Relaxed structures from a DFT study of the recoil ejection of SiH from the surface of initially bare Si(100), with buckled dimers (p(2×2)), then modified (added H: 5.1 per nm²)

They can include metastable forms, forms that only their symmetry keeps from distorting, and reference structures, such as a clean host or a free molecule. Many lattices were held, and may come from another functional. Learned potentials proposed many of the starting structures, and made any amorphous part.

A slab (22 H and 56 Si atoms), relaxed in r2SCAN with the first 32 atoms held:
78
Lattice="10.8715 0 0 0 10.8715 0 0 0 24.3" pbc="T T F"
H 0.814 0.797 2.007
H 6.227 0.815 2
H 1.92 1.904 2.007
H 7.338 1.927 2
H 3.515 3.532 2.007
H 8.969 3.509 2
H 4.622 4.638 2.007
H 10.08 4.62 2
H 6.25 6.233 2.007
H 0.791 6.251 2
H 7.356 7.339 2.007
H 1.903 7.362 2
H 3.533 8.945 2
H 8.951 8.968 2.007
H 4.644 10.056 2
H 10.057 10.074 2.007
Si 0 0 2.929
Si 5.436 0 2.929
Si 2.718 2.718 2.929
Si 8.154 2.718 2.929
Si 0 5.436 2.929
Si 5.436 5.436 2.929
Si 2.718 8.154 2.929
Si 8.154 8.154 2.929
Si 4.077 1.359 4.287
Si 9.513 1.359 4.287
Si 1.359 4.077 4.287
Si 6.795 4.077 4.287
Si 4.077 6.795 4.287
Si 9.513 6.795 4.287
Si 1.359 9.513 4.287
Si 6.795 9.513 4.287
Si 8.127 0.032 5.64
Si 5.459 2.695 5.642
Si 10.847 2.742 5.646
Si 8.18 5.409 5.649
Si 2.686 5.462 5.641
Si 0.023 8.13 5.642
Si 5.419 8.17 5.647
Si 2.741 10.849 5.646
Si 1.359 1.359 6.92
Si 4.063 4.074 6.902
Si 6.801 6.789 6.931
Si 9.516 9.527 6.902
Si 6.799 1.369 7.091
Si 9.516 4.073 7.097
Si 1.349 6.79 7.091
Si 4.082 9.507 7.081
Si 2.72 2.716 8.231
Si 5.446 5.4 8.231
Si 8.19 8.143 8.23
Si 0.002 10.869 8.231
Si 5.434 0.002 8.479
Si 8.152 2.725 8.509
Si 10.865 5.437 8.509
Si 2.716 8.156 8.479
Si 9.598 1.278 9.731
Si 4.004 1.435 9.725
Si 1.44 3.992 9.731
Si 4.114 6.684 9.723
Si 6.906 9.476 9.722
Si 1.283 9.585 9.725
Si 6.744 4.187 9.762
Si 9.402 6.846 9.762
Si 6.192 7.398 10.488
Si 2.22 0.498 10.943
Si 4.96 3.204 10.949
Si 10.386 8.63 10.949
Si 0.518 2.2 10.95
Si 3.24 4.885 10.963
Si 8.704 10.35 10.963
Si 7.749 5.841 11.146
H 2.603 0.115 12.334
H 0.142 2.576 12.345
H 5.312 2.817 12.347
H 2.867 5.293 12.349
H 10.773 8.278 12.347
H 8.297 10.723 12.349
